Relaxed structures: Pnnm FeP2(001) on Cm ScAl3N4(010) [wurtzite (11-20)]

2 cells of FeP2(001) on 1 of ScAl3N4(010), with [010] along [001]; the film is strained by +2.8% and −0.5% in the plane and −1.2% along its normal. The learned potential PET-MAD placed the film on the substrate, for up to three pairs of terminations. DFT then relaxed up to 6 Å on each side of the interface, with the rest of the substrate held and the rest of the film rigid, and the same atoms of each slab alone.

The interface (36 Al, 34 Fe, 48 N, 68 P and 12 Sc atoms), relaxed in r2SCAN+rVV10:
198
Lattice="5.592 0 0 0.0003 10.1111 0 0 0 53.76" pbc="T T F"
Sc 2.716 4.989 6.522
N 4.553 9.406 6.603
N 4.642 4.471 6.806
N 2.858 1.934 6.888
N 2.779 6.927 6.883
Al 3.014 0.13 6.972
Al 4.407 7.66 7.007
Al 4.484 2.709 7.099
N 1.727 4.414 8.216
Sc 0.026 10.06 8.198
Al 1.829 2.548 8.343
Al 5.574 5.096 8.295
Al 1.869 7.601 8.338
N 2.005 9.515 8.336
N 0.006 2.033 8.394
N 0.002 7.06 8.35
Al 2.841 0.035 9.943
N 2.82 2.008 9.947
N 4.776 4.523 9.94
Sc 2.772 5.04 9.874
N 4.581 9.48 9.875
Al 4.686 2.615 9.984
N 2.784 7.117 9.962
Al 4.636 7.603 9.968
N 0.002 2.079 11.528
Al 1.863 2.544 11.528
N 1.758 4.414 11.528
Al 0.037 5.108 11.528
N 0.039 7.068 11.528
Al 1.907 7.681 11.528
N 1.998 9.583 11.528
Sc 0.002 10.11 11.528
Al 2.833 0.052 13.129
N 2.835 2.012 13.129
Al 4.702 2.625 13.129
N 4.794 4.527 13.129
Sc 2.797 5.054 13.129
N 2.798 7.134 13.129
Al 4.659 7.6 13.129
N 4.554 9.47 13.129
N 0.002 2.079 14.73
Al 1.863 2.544 14.73
N 1.758 4.414 14.73
Al 0.037 5.108 14.73
N 0.039 7.068 14.73
Al 1.907 7.681 14.73
N 1.998 9.583 14.73
Sc 0.002 10.11 14.73
Al 2.833 0.052 16.331
N 2.835 2.012 16.331
Al 4.702 2.625 16.331
N 4.794 4.527 16.331
Sc 2.797 5.054 16.331
N 2.798 7.134 16.331
Al 4.659 7.6 16.331
N 4.554 9.47 16.331
N 0.002 2.079 17.931
Al 1.863 2.544 17.931
N 1.758 4.414 17.931
Al 0.037 5.108 17.931
N 0.039 7.068 17.931
Al 1.907 7.681 17.931
N 1.998 9.583 17.931
Sc 0.002 10.11 17.931
Al 2.834 0.049 19.534
N 2.823 2.014 19.526
Al 4.693 2.606 19.523
N 4.788 4.512 19.51
N 2.801 7.112 19.506
Al 4.65 7.611 19.518
Sc 2.795 5.032 19.559
N 4.571 9.485 19.564
N 5.566 2.024 21.127
Al 1.815 2.542 21.087
Al 0.021 5.104 21.098
N 0.019 7.081 21.125
Al 1.892 7.66 21.076
N 1.997 9.558 21.112
N 1.749 4.413 21.177
Sc 5.584 10.054 21.23
N 4.73 4.469 22.613
N 2.792 7.063 22.643
Al 2.797 0.007 22.749
N 2.772 1.968 22.68
Al 4.607 2.587 22.675
Al 4.597 7.622 22.707
Sc 2.764 4.999 22.859
N 4.529 9.478 22.882
Al 1.665 2.481 24.084
Al 1.804 7.653 24.089
Al 5.49 5.065 24.219
N 0.005 6.976 24.206
N 1.798 9.502 24.18
N 5.463 2.026 24.28
N 1.597 4.319 24.371
Sc 5.513 10.037 24.642
P 5.44 2.657 25.987
P 4.061 4.477 25.977
P 5.563 7.568 25.951
Fe 1.955 3.696 26.138
Fe 1.929 8.671 26.164
P 3.827 9.446 26.429
P 2.643 1.977 27.34
P 2.691 6.957 27.29
P 1.201 0.22 27.371
Fe 4.727 1.056 27.392
P 1.221 5.241 27.506
Fe 4.795 6.099 27.457
P 5.469 2.708 28.784
Fe 1.948 3.58 28.798
P 4.024 4.451 28.766
P 5.475 7.746 28.791
Fe 1.92 8.635 28.798
P 3.995 9.456 28.82
P 1.219 0.174 30.103
Fe 4.734 1.037 30.097
P 2.668 1.916 30.099
P 1.216 5.236 30.133
Fe 4.738 6.103 30.131
P 2.662 6.977 30.102
P 5.461 2.707 31.467
Fe 1.942 3.574 31.47
P 4.021 4.439 31.469
P 5.461 7.762 31.467
Fe 1.942 8.63 31.47
P 4.021 9.494 31.469
P 1.222 0.175 32.807
Fe 4.741 1.044 32.807
P 2.66 1.914 32.808
P 1.222 5.231 32.807
Fe 4.741 6.099 32.807
P 2.66 6.97 32.808
P 5.461 2.707 34.144
Fe 1.942 3.574 34.147
P 4.021 4.439 34.146
P 5.461 7.762 34.144
Fe 1.942 8.63 34.147
P 4.021 9.494 34.146
P 1.222 0.175 35.485
Fe 4.741 1.044 35.484
P 2.66 1.914 35.485
P 1.222 5.231 35.485
Fe 4.741 6.099 35.484
P 2.66 6.97 35.485
P 5.461 2.707 36.821
Fe 1.942 3.574 36.824
P 4.021 4.439 36.823
P 5.461 7.762 36.821
Fe 1.942 8.63 36.824
P 4.021 9.494 36.823
P 1.222 0.175 38.162
Fe 4.741 1.044 38.161
P 2.66 1.914 38.162
P 1.222 5.231 38.162
Fe 4.741 6.099 38.161
P 2.66 6.97 38.162
P 5.461 2.707 39.498
Fe 1.942 3.574 39.501
P 4.021 4.439 39.5
P 5.461 7.762 39.498
Fe 1.942 8.63 39.501
P 4.021 9.494 39.5
P 1.222 0.175 40.839
Fe 4.741 1.044 40.838
P 2.66 1.914 40.839
P 1.222 5.231 40.839
Fe 4.741 6.099 40.838
P 2.66 6.97 40.839
P 5.461 2.707 42.175
Fe 1.942 3.574 42.178
P 4.021 4.439 42.177
P 5.461 7.762 42.175
Fe 1.942 8.63 42.178
P 4.021 9.494 42.177
P 1.223 0.179 43.504
Fe 4.74 1.044 43.501
P 2.661 1.91 43.505
P 1.223 5.235 43.504
Fe 4.74 6.1 43.501
P 2.661 6.966 43.505
P 5.471 2.71 44.818
Fe 1.945 3.572 44.797
P 4.014 4.436 44.821
P 5.471 7.766 44.818
Fe 1.945 8.628 44.797
P 4.014 9.492 44.821
P 1.212 0.185 46.217
Fe 4.741 1.044 46.185
P 2.676 1.904 46.218
P 1.212 5.241 46.217
Fe 4.741 6.1 46.185
P 2.677 6.959 46.218
P 5.519 2.753 47.359
Fe 1.945 3.572 47.362
P 3.962 4.393 47.361
P 5.519 7.809 47.359
Fe 1.945 8.627 47.362
P 3.962 9.449 47.361

The strained slab of Pnnm FeP2(001) alone (34 Fe and 68 P atoms), relaxed in r2SCAN+rVV10:
102
Lattice="5.592 0 0 0.0003 10.1111 0 0 0 34.56" pbc="T T F"
P 5.571 2.685 6.629
Fe 2.008 3.493 6.638
P 4.036 4.302 6.629
P 5.571 7.74 6.629
Fe 2.008 8.548 6.638
P 4.036 9.357 6.629
P 1.276 0.084 7.864
Fe 4.804 0.965 7.864
P 2.739 1.847 7.865
P 1.277 5.139 7.864
Fe 4.804 6.021 7.864
P 2.739 6.902 7.865
P 5.534 2.624 9.232
P 4.074 4.362 9.233
P 5.534 7.679 9.232
P 4.074 9.418 9.233
Fe 2.008 3.493 9.257
Fe 2.008 8.549 9.257
P 1.28 0.095 10.582
Fe 4.803 0.965 10.568
P 2.734 1.835 10.582
P 1.281 5.151 10.582
Fe 4.804 6.021 10.568
P 2.734 6.891 10.582
P 5.524 2.627 11.925
Fe 2.006 3.494 11.927
P 4.084 4.358 11.926
P 5.525 7.682 11.925
Fe 2.006 8.549 11.927
P 4.085 9.414 11.926
P 1.286 0.095 13.265
Fe 4.805 0.963 13.264
P 2.724 1.834 13.265
P 1.286 5.15 13.265
Fe 4.805 6.019 13.264
P 2.724 6.889 13.265
P 5.524 2.627 14.602
Fe 2.006 3.494 14.604
P 4.084 4.358 14.603
P 5.525 7.682 14.602
Fe 2.006 8.549 14.604
P 4.085 9.414 14.603
P 1.286 0.095 15.942
Fe 4.805 0.963 15.941
P 2.724 1.834 15.942
P 1.286 5.15 15.942
Fe 4.805 6.019 15.941
P 2.724 6.889 15.942
P 5.524 2.627 17.279
Fe 2.006 3.494 17.281
P 4.084 4.358 17.28
P 5.525 7.682 17.279
Fe 2.006 8.549 17.281
P 4.085 9.414 17.28
P 1.286 0.095 18.619
Fe 4.805 0.963 18.619
P 2.724 1.834 18.619
P 1.286 5.15 18.619
Fe 4.805 6.019 18.619
P 2.724 6.889 18.619
P 5.524 2.627 19.956
Fe 2.006 3.494 19.958
P 4.084 4.358 19.957
P 5.525 7.682 19.956
Fe 2.006 8.549 19.958
P 4.085 9.414 19.957
P 1.286 0.095 21.296
Fe 4.805 0.963 21.296
P 2.724 1.834 21.297
P 1.286 5.15 21.296
Fe 4.805 6.019 21.296
P 2.724 6.889 21.297
P 5.524 2.627 22.633
Fe 2.006 3.494 22.635
P 4.084 4.358 22.635
P 5.525 7.682 22.633
Fe 2.006 8.549 22.635
P 4.085 9.414 22.635
P 1.287 0.099 23.961
Fe 4.804 0.964 23.959
P 2.725 1.83 23.962
P 1.287 5.154 23.961
Fe 4.804 6.019 23.959
P 2.725 6.885 23.962
P 5.534 2.63 25.276
Fe 2.009 3.492 25.255
P 4.078 4.356 25.279
P 5.535 7.686 25.276
Fe 2.009 8.548 25.255
P 4.078 9.412 25.279
Fe 4.805 0.964 26.642
Fe 4.805 6.019 26.642
P 1.276 0.105 26.675
P 2.74 1.823 26.676
P 1.276 5.16 26.675
P 2.74 6.879 26.676
P 5.583 2.673 27.816
Fe 2.009 3.491 27.82
P 4.026 4.313 27.819
P 5.583 7.728 27.816
Fe 2.009 8.547 27.82
P 4.026 9.369 27.819
